Relaxed point defects in BaTeI (Immm)

Each is one defect in a periodic cell, named by the atoms that it adds and removes. Nearby atoms may have rearranged, and its site needn't be the most stable one. Unless it was free, the lattice is the bulk crystal's, which may come from another functional.

Cs in place of one Ba atom (Ba15CsI16Te16, charge -1), loosely relaxed in r2SCAN+rVV10:
48
Lattice="-9.7191 6.6349 0 9.7191 6.6349 0 0 0 -16.1119" pbc="T T T"
Te 0.001 1.923 -16.102
Te 0.002 11.345 -16.108
Ba -2.458 3.312 -13.915
Ba 2.461 3.312 -13.916
Ba -2.457 9.961 -13.916
Ba 2.461 9.959 -13.915
I -7.111 6.635 -12.926
I 7.112 6.637 -12.923
I -2.503 6.636 -12.834
I 2.505 6.636 -12.833
I 0 3.368 -11.493
I 0.002 9.904 -11.494
I -4.857 3.319 -11.36
I 4.86 3.319 -11.366
Ba -0.001 6.637 -10.361
Cs -0.003 0.003 -10.254
Ba -4.889 6.638 -10.244
Ba 4.888 6.636 -10.242
Te -2.384 5.244 -8.114
Te 2.379 5.245 -8.113
Te -2.381 8.021 -8.107
Te 2.38 8.021 -8.107
Te 7.102 5.249 -7.873
Te -7.106 5.251 -7.876
Te -7.106 8.022 -7.872
Te 7.101 8.021 -7.869
Ba -0.003 6.629 -5.9
Ba -0.003 13.266 -5.933
Ba -4.736 6.631 -5.77
Ba 4.736 6.632 -5.768
I 0.001 3.313 -4.763
I 0.002 9.946 -4.761
I -4.86 3.318 -4.679
I -4.858 9.949 -4.681
I -7.313 6.632 -3.342
I -2.311 6.632 -3.252
I 2.308 6.63 -3.251
I 7.311 6.632 -3.34
Ba -2.403 3.292 -2.224
Ba 2.406 3.29 -2.224
Ba -2.403 9.972 -2.225
Ba 2.405 9.973 -2.224
Te -4.852 4.7 -0.063
Te 4.854 4.7 -0.064
Te -4.85 8.568 -0.062
Te 4.853 8.568 -0.061
Te 0.002 4.689 -0.011
Te 0.001 8.579 -0.01

Cs in place of one Ba atom (Ba15CsI16Te16, charge +1), relaxed in r2SCAN+rVV10:
48
Lattice="-9.7191 6.6349 0 9.7191 6.6349 0 0 0 -16.1119" pbc="T T T"
Te -0.003 1.907 -16.081
Te -0.004 4.667 -16.098
Te 0.004 8.604 -16.096
Te 0.004 11.364 -16.081
Ba -2.453 3.296 -13.878
Ba 2.449 3.296 -13.88
Ba -2.448 9.975 -13.881
Ba 2.455 9.976 -13.878
I -7.166 6.636 -12.906
I -2.474 6.635 -12.884
I 2.476 6.636 -12.885
I 7.168 6.636 -12.913
I -0.002 3.365 -11.436
I 0.004 9.906 -11.441
I -4.856 9.953 -11.358
I -4.859 3.319 -11.347
Ba 0.002 6.637 -10.453
Ba -4.862 6.641 -10.353
Ba 4.865 6.631 -10.361
Cs -9.713 6.637 -10.2
Te -2.369 5.282 -8.072
Te 2.387 5.253 -8.086
Te -2.375 8.024 -8.077
Te 2.384 7.994 -8.077
Te 6.967 5.243 -7.859
Te -6.97 5.278 -7.863
Te -6.972 8.024 -7.859
Te 6.966 7.987 -7.863
Ba 9.717 6.633 -5.945
Ba 0.005 6.635 -5.763
Ba -4.706 6.64 -5.593
Ba 4.709 6.63 -5.582
I -0.001 3.296 -4.79
I 0.004 9.972 -4.787
I -4.86 3.321 -4.644
I -4.859 9.951 -4.631
I -7.374 6.634 -3.334
I 7.379 6.634 -3.327
I -2.272 6.635 -3.141
I 2.268 6.636 -3.139
Ba -2.391 3.277 -2.214
Ba 2.388 3.278 -2.21
Ba -2.387 9.992 -2.209
Ba 2.392 9.993 -2.213
Te -4.842 4.698 -0.049
Te 4.843 4.695 -0.047
Te -4.843 8.572 -0.047
Te 4.844 8.575 -0.048

Cs in place of one Ba atom (Ba15CsI16Te16, atomic moments summing to 0.6 μB), loosely relaxed in r2SCAN+rVV10:
48
Lattice="-9.7191 6.6349 0 9.7191 6.6349 0 0 0 -16.1119" pbc="T T T"
Ba -2.453 3.292 -13.939
Ba 2.458 3.296 -13.938
Ba -2.452 9.958 -13.942
Ba 2.459 9.953 -13.942
I -7.142 6.625 -12.953
I 7.133 6.624 -12.95
I -2.503 6.625 -12.878
I 2.505 6.623 -12.866
I 0.001 3.348 -11.497
I 0.005 9.893 -11.497
I -4.853 9.947 -11.384
I 4.861 9.943 -11.383
Ba -0.002 6.616 -10.457
Ba -4.896 6.629 -10.345
Ba 4.889 6.629 -10.329
Cs 0.001 13.245 -10.283
Te -2.394 5.246 -8.114
Te 2.378 5.243 -8.116
Te -2.388 8 -8.121
Te 2.369 7.999 -8.118
Te -7.053 5.253 -7.894
Te 7.062 5.251 -7.893
Te -7.061 8.005 -7.894
Te 7.065 8.006 -7.894
Ba 0.005 13.26 -5.92
Ba -0.005 6.62 -5.835
Ba -4.736 6.632 -5.682
Ba 4.731 6.631 -5.694
I 0 3.297 -4.779
I 0.003 9.948 -4.785
I -4.856 3.314 -4.682
I -4.859 9.949 -4.679
I -7.331 6.626 -3.344
I 7.329 6.627 -3.349
I -2.298 6.627 -3.22
I 2.295 6.627 -3.226
Ba -2.397 3.281 -2.212
Ba 2.402 3.282 -2.213
Ba -2.398 9.974 -2.214
Ba 2.403 9.971 -2.214
Te -4.844 4.692 -0.07
Te 4.849 4.694 -0.071
Te -4.849 8.561 -0.07
Te 4.853 8.557 -0.072
Te 0.004 1.91 -0.002
Te 0.004 4.678 -0.008
Te 0.001 8.574 -0.017
Te 0.004 11.344 -0.003

One interstitial H atom (Ba16HI16Te16, charge +1), loosely relaxed in r2SCAN+rVV10:
49
Lattice="-9.7191 6.6349 0 9.7191 6.6349 0 0 0 -16.1119" pbc="T T T"
Te 4.807 4.049 -16.065
Te -0.057 4.712 -16.085
Te -4.502 7.923 -15.895
H -5.42 7.733 -14.494
Ba -2.512 3.302 -13.9
Ba 2.387 9.9 -13.928
Ba 2.224 3.291 -13.768
Ba -2.299 9.914 -13.783
I -7.358 6.588 -12.784
I 2.386 6.593 -12.822
I 7.227 6.602 -12.84
I -2.388 6.591 -12.717
I -4.896 9.896 -11.443
I 4.794 9.926 -11.394
I -0.149 3.284 -11.314
I 0.082 9.91 -11.306
Ba -4.881 6.595 -10.252
Ba 4.812 6.583 -10.283
Ba 9.653 6.595 -10.263
Ba 0.002 6.591 -10.197
Te -7.331 8.048 -8.127
Te -2.462 8.045 -8.075
Te 2.43 7.997 -8.051
Te 7.224 8.013 -8.118
Te 2.415 5.228 -7.979
Te 7.238 5.243 -8.036
Te -7.327 5.279 -8.049
Te -2.467 5.276 -7.988
Ba -0.038 0.077 -5.9
Ba -4.913 6.693 -5.854
Ba -0.034 6.687 -5.838
Ba 4.84 6.671 -5.835
I 0.038 10.012 -4.856
I -4.896 3.367 -4.761
I -0.126 3.377 -4.779
I 4.815 3.35 -4.686
I 2.408 6.628 -3.285
I -7.347 6.658 -3.321
I -2.49 6.726 -3.277
I 7.272 6.708 -3.323
Ba -2.308 10.071 -2.364
Ba 2.264 3.313 -2.302
Ba 2.376 9.947 -2.281
Ba -2.495 3.376 -2.227
Te -5.026 4.704 -0.119
Te -0.07 8.581 -0.08
Te -0.026 1.943 -0.006
Te 4.821 8.56 -0.027
Te -0.031 11.35 -0.001

One interstitial H atom (Ba16HI16Te16, charge -1), loosely relaxed in r2SCAN+rVV10:
49
Lattice="-9.7191 6.6349 0 9.7191 6.6349 0 0 0 -16.1119" pbc="T T T"
Te -0.049 1.569 -16.099
Te -4.877 4.72 -16.103
Te 4.775 4.733 -16.094
Te -0.055 4.758 -16.094
H -0.062 6.671 -16.091
Te -4.881 8.603 -16.088
Te -0.049 8.56 -16.091
Te 4.782 8.59 -16.101
Te -0.045 11.747 -16.088
Ba -2.402 3.287 -13.958
Ba 2.296 3.288 -13.958
Ba -2.395 10.037 -13.959
Ba 2.309 10.027 -13.957
I -2.452 6.662 -12.812
I 2.35 6.655 -12.815
I -7.331 6.656 -12.726
I 7.246 6.661 -12.723
I 4.811 3.338 -11.438
I 4.811 9.97 -11.419
I -0.054 3.334 -11.332
I -0.043 9.981 -11.339
Ba 4.78 6.646 -10.291
Ba -4.873 6.66 -10.287
Ba -0.053 6.66 -10.275
Ba 9.679 6.657 -10.231
Te 7.214 5.263 -8.053
Te -7.292 5.275 -8.042
Te -2.474 5.279 -8.037
Te 2.364 5.264 -8.046
Te -7.29 8.04 -8.038
Te -2.472 8.047 -8.032
Te 2.378 8.03 -8.042
Te 7.207 8.027 -8.045
Ba 9.674 6.649 -5.856
Ba 4.785 6.639 -5.803
Ba -4.873 6.655 -5.788
Ba -0.051 6.654 -5.808
I -0.049 3.327 -4.758
I -0.049 9.976 -4.745
I 4.813 9.964 -4.668
I 4.813 3.333 -4.643
I -7.336 6.653 -3.355
I 7.243 6.651 -3.359
I -2.444 6.655 -3.269
I 2.356 6.654 -3.287
Ba -2.4 3.281 -2.13
Ba 2.299 3.288 -2.124
Ba -2.397 10.028 -2.116
Ba 2.306 10.022 -2.129

One interstitial H atom (Ba16HI16Te16, atomic moments summing to 0.5 μB), loosely relaxed in r2SCAN+rVV10:
49
Lattice="-9.7191 6.6349 0 9.7191 6.6349 0 0 0 -16.1119" pbc="T T T"
Te -0.055 1.53 -16.094
Te -4.908 4.712 -16.099
Te -0.052 4.738 -16.098
Te 4.799 4.722 -16.096
H -0.049 6.66 -16.097
Te -4.909 8.599 -16.093
Te -0.038 8.575 -16.099
Te 4.812 8.592 -16.094
Te -0.034 11.781 -16.099
Ba -2.421 3.308 -13.886
Ba 2.323 3.305 -13.891
Ba -2.42 10.011 -13.894
Ba 2.329 10.009 -13.888
I -2.46 6.661 -12.806
I 2.356 6.656 -12.809
I -7.333 6.654 -12.724
I 7.237 6.66 -12.73
I 4.81 3.338 -11.405
I 4.813 9.976 -11.394
I -0.047 3.335 -11.316
I -0.044 9.98 -11.323
Ba -4.879 6.66 -10.263
Ba -0.051 6.659 -10.255
Ba 4.783 6.653 -10.267
Ba 9.672 6.657 -10.216
Te -7.301 5.274 -8.043
Te -2.469 5.277 -8.038
Te 2.37 5.269 -8.044
Te 7.21 5.268 -8.047
Te -7.3 8.041 -8.041
Te -2.47 8.047 -8.034
Te 2.373 8.038 -8.039
Te 7.208 8.036 -8.041
Ba 9.672 6.652 -5.868
Ba 4.786 6.648 -5.822
Ba -4.879 6.655 -5.815
Ba -0.049 6.655 -5.827
I -0.043 3.329 -4.763
I -0.048 9.977 -4.759
I 4.812 3.335 -4.681
I 4.81 9.967 -4.69
I -7.333 6.654 -3.356
I 7.24 6.651 -3.355
I -2.45 6.654 -3.276
I 2.36 6.653 -3.286
Ba -2.419 3.301 -2.199
Ba 2.324 3.306 -2.194
Ba -2.421 10.006 -2.188
Ba 2.326 10.003 -2.199

Sb in place of one Te atom (Ba16I16SbTe15, charge -1), loosely relaxed in r2SCAN+rVV10:
48
Lattice="-9.7191 6.6349 0 9.7191 6.6349 0 0 0 -16.1119" pbc="T T T"
Te 0.007 2.764 -16.109
Te -4.933 4.795 -16.109
Te 4.794 5.217 -16.11
Sb -6.872 6.821 -16.11
Te 4.771 8.215 -16.109
Te -4.812 8.669 -16.109
Te -0.134 8.71 -16.109
Ba -2.554 3.29 -13.876
Ba 2.415 9.932 -13.912
Ba -2.496 10.121 -13.864
Ba 2.49 3.45 -13.848
I -2.482 6.682 -12.802
I 2.349 6.693 -12.786
I -7.335 6.694 -12.653
I 7.248 6.714 -12.635
I -0.053 3.379 -11.411
I -0.043 10.03 -11.403
I 4.775 10.008 -11.359
I 4.868 3.373 -11.315
Ba -4.94 6.68 -10.165
Ba 0.011 6.694 -10.204
Ba 4.695 6.7 -10.165
Ba 0.021 0.076 -10.13
Te 2.353 5.147 -8.053
Te -7.315 5.151 -8.054
Te -2.448 5.292 -8.054
Te 7.206 5.333 -8.053
Te -2.453 8.059 -8.052
Te 7.199 8.098 -8.054
Te -7.305 8.242 -8.053
Te 2.342 8.246 -8.054
Ba 0.02 0.076 -5.975
Ba -4.941 6.68 -5.941
Ba 0.011 6.693 -5.903
Ba 4.695 6.7 -5.941
I 4.87 3.373 -4.788
I -0.052 3.381 -4.692
I -0.044 10.03 -4.705
I 4.776 10.006 -4.749
I -7.337 6.696 -3.453
I 7.246 6.712 -3.468
I -2.48 6.683 -3.305
I 2.346 6.689 -3.321
Ba 2.49 3.45 -2.257
Ba -2.555 3.289 -2.23
Ba 2.415 9.931 -2.196
Ba -2.495 10.119 -2.242
Te -0.045 11.521 0.001

Sb in place of one Te atom (Ba16I16SbTe15, charge +1), loosely relaxed in r2SCAN+rVV10:
48
Lattice="-9.7191 6.6349 0 9.7191 6.6349 0 0 0 -16.1119" pbc="T T T"
Te 0.026 2.609 -16.109
Te -4.931 4.77 -16.109
Te 4.777 5.229 -16.109
Sb -6.901 6.775 -16.109
Te -4.892 8.688 -16.108
Te -0.158 8.669 -16.108
Te -0.074 11.48 -16.108
Ba -2.531 3.268 -13.887
Ba 2.463 3.575 -13.883
Ba 2.4 9.865 -13.937
Ba -2.508 10.093 -13.867
I -7.295 6.731 -12.936
I -2.476 6.673 -12.883
I 2.356 6.715 -12.682
I 7.251 6.695 -12.699
I -0.028 3.388 -11.402
I -0.026 10.047 -11.403
I 4.765 10.012 -11.375
I 4.823 3.379 -11.323
Ba -4.878 6.684 -10.289
Ba -0.11 6.714 -10.255
Ba -0.008 0.086 -10.249
Ba 4.81 6.709 -10.201
Te -7.297 5.317 -8.055
Te -2.52 5.31 -8.054
Te 2.324 5.32 -8.055
Te 7.299 5.331 -8.054
Te -7.273 8.088 -8.051
Te -2.53 8.086 -8.052
Te 2.33 8.09 -8.05
Te 7.295 8.104 -8.051
Ba -0.008 0.082 -5.856
Ba -0.11 6.711 -5.85
Ba 4.81 6.705 -5.904
Ba -4.877 6.681 -5.818
I 4.825 3.378 -4.783
I -0.027 3.385 -4.707
I -0.022 10.044 -4.705
I 4.763 10.011 -4.732
I 2.356 6.716 -3.422
I 7.252 6.692 -3.407
I -7.293 6.728 -3.17
I -2.477 6.671 -3.224
Ba -2.531 3.267 -2.221
Ba 2.464 3.573 -2.224
Ba 2.4 9.864 -2.168
Ba -2.507 10.091 -2.239
Te 4.785 8.204 0.001

Sb in place of one Te atom (Ba16I16SbTe15, charge +3), loosely relaxed in r2SCAN+rVV10:
48
Lattice="-9.7191 6.6349 0 9.7191 6.6349 0 0 0 -16.1119" pbc="T T T"
Te 0.178 2.37 -16.107
Sb -7.624 6.866 -16.109
Te -4.877 8.609 -16.108
Te 4.797 8.614 -16.107
Te -0.039 8.981 -16.103
Te -0.338 11.766 -16.106
Ba -2.527 3.3 -13.77
Ba 2.418 9.967 -13.782
Ba 2.55 3.54 -13.717
Ba -2.469 9.995 -13.711
I -7.353 6.749 -12.94
I -2.455 6.646 -12.85
I 2.378 6.741 -12.776
I 7.225 6.681 -12.742
I 0 3.386 -11.41
I -4.927 3.388 -11.305
I 0.006 10.043 -11.316
I 4.863 3.361 -11.228
Ba -0.047 0.096 -10.224
Ba -4.872 6.681 -10.223
Ba -0.059 6.694 -10.234
Ba 4.806 6.705 -10.195
Te -7.328 5.318 -8.06
Te -2.48 5.285 -8.059
Te 2.362 5.296 -8.058
Te 7.276 5.336 -8.057
Te -7.303 8.091 -8.049
Te -2.482 8.06 -8.045
Te 2.357 8.07 -8.045
Te 7.259 8.108 -8.049
Ba -0.045 0.084 -5.883
Ba -4.874 6.668 -5.882
Ba -0.059 6.681 -5.873
Ba 4.805 6.692 -5.911
I 4.863 3.348 -4.878
I -4.93 3.38 -4.799
I 0.01 10.031 -4.79
I -0.001 3.376 -4.704
I 7.224 6.669 -3.365
I -2.45 6.636 -3.257
I 2.375 6.736 -3.332
I -7.353 6.739 -3.167
Ba 2.548 3.531 -2.39
Ba -2.467 9.986 -2.393
Ba -2.527 3.29 -2.341
Ba 2.417 9.96 -2.321
Te -4.9 4.747 -0.001
Te 4.92 4.735 0

Sb in place of one Te atom (Ba16I16SbTe15, atomic moments summing to 0.5 μB), loosely relaxed in r2SCAN+rVV10:
48
Lattice="-9.7191 6.6349 0 9.7191 6.6349 0 0 0 -16.1119" pbc="T T T"
Te 0.002 2.741 -16.109
Te -4.929 4.8 -16.109
Te 4.77 5.219 -16.11
Sb -6.895 6.824 -16.109
Te 4.777 8.211 -16.108
Te -0.121 8.697 -16.11
Te -0.055 11.51 -16.109
Ba -2.568 3.289 -13.91
Ba 2.498 3.446 -13.869
Ba 2.42 9.951 -13.92
Ba -2.505 10.112 -13.897
I -2.482 6.683 -12.868
I 2.358 6.699 -12.751
I 7.247 6.708 -12.701
I -7.329 6.691 -12.585
I -0.061 3.384 -11.404
I -0.052 10.033 -11.394
I -4.931 3.367 -11.342
I 4.873 3.379 -11.298
Ba -0.082 6.701 -10.285
Ba -0.054 0.082 -10.204
Ba -4.851 6.68 -10.242
Ba 4.782 6.7 -10.23
Te -7.305 5.316 -8.054
Te -2.445 5.295 -8.054
Te 2.331 5.307 -8.055
Te 7.218 5.328 -8.053
Te -7.284 8.084 -8.053
Te -2.458 8.071 -8.051
Te 2.331 8.077 -8.053
Te 7.209 8.101 -8.052
Ba -0.053 0.08 -5.901
Ba -4.851 6.678 -5.863
Ba 4.78 6.698 -5.876
Ba -0.08 6.699 -5.822
I 4.872 3.379 -4.808
I 4.785 9.999 -4.761
I -0.061 3.384 -4.703
I -0.055 10.031 -4.714
I -7.33 6.689 -3.519
I 2.357 6.7 -3.354
I 7.247 6.705 -3.405
I -2.479 6.681 -3.238
Ba -2.568 3.287 -2.196
Ba 2.497 3.446 -2.238
Ba 2.419 9.95 -2.185
Ba -2.505 10.11 -2.21
Te -4.813 8.665 0.002

Sb in place of one Te atom (Ba16I16SbTe15, charge +2, atomic moments summing to 0.5 μB), loosely relaxed in r2SCAN+rVV10:
48
Lattice="-9.7191 6.6349 0 9.7191 6.6349 0 0 0 -16.1119" pbc="T T T"
Te 0.168 2.292 -16.109
Te -4.98 4.719 -16.11
Sb -7.232 6.852 -16.11
Te 4.8 8.348 -16.109
Te -4.931 8.705 -16.11
Te -0.097 8.814 -16.107
Te -0.124 11.629 -16.109
Ba -2.534 3.273 -13.857
Ba 2.402 9.913 -13.864
Ba 2.501 3.568 -13.791
Ba -2.51 10.071 -13.822
I -7.29 6.739 -12.94
I -2.464 6.669 -12.89
I 2.366 6.737 -12.706
I 7.244 6.693 -12.705
I -4.934 3.378 -11.352
I -0.038 3.391 -11.413
I -0.029 10.05 -11.378
I 4.846 3.374 -11.277
Ba -4.871 6.679 -10.268
Ba -0.013 0.093 -10.239
Ba -0.09 6.711 -10.248
Ba 4.809 6.708 -10.189
Te -7.301 5.317 -8.058
Te -2.497 5.296 -8.058
Te 2.337 5.313 -8.056
Te 7.298 5.337 -8.056
Te -7.274 8.089 -8.051
Te -2.514 8.07 -8.051
Te 2.337 8.085 -8.048
Te 7.289 8.106 -8.05
Ba -0.013 0.085 -5.867
Ba -0.092 6.703 -5.858
Ba 4.81 6.702 -5.916
Ba -4.87 6.673 -5.84
I -4.935 3.371 -4.753
I 4.849 3.368 -4.83
I -0.042 3.386 -4.693
I -0.029 10.043 -4.729
I 2.365 6.734 -3.4
I 7.244 6.688 -3.398
I -7.289 6.733 -3.167
I -2.465 6.663 -3.212
Ba 2.501 3.564 -2.318
Ba -2.509 10.066 -2.284
Ba -2.534 3.267 -2.247
Ba 2.401 9.909 -2.24
Te 4.786 5.059 0
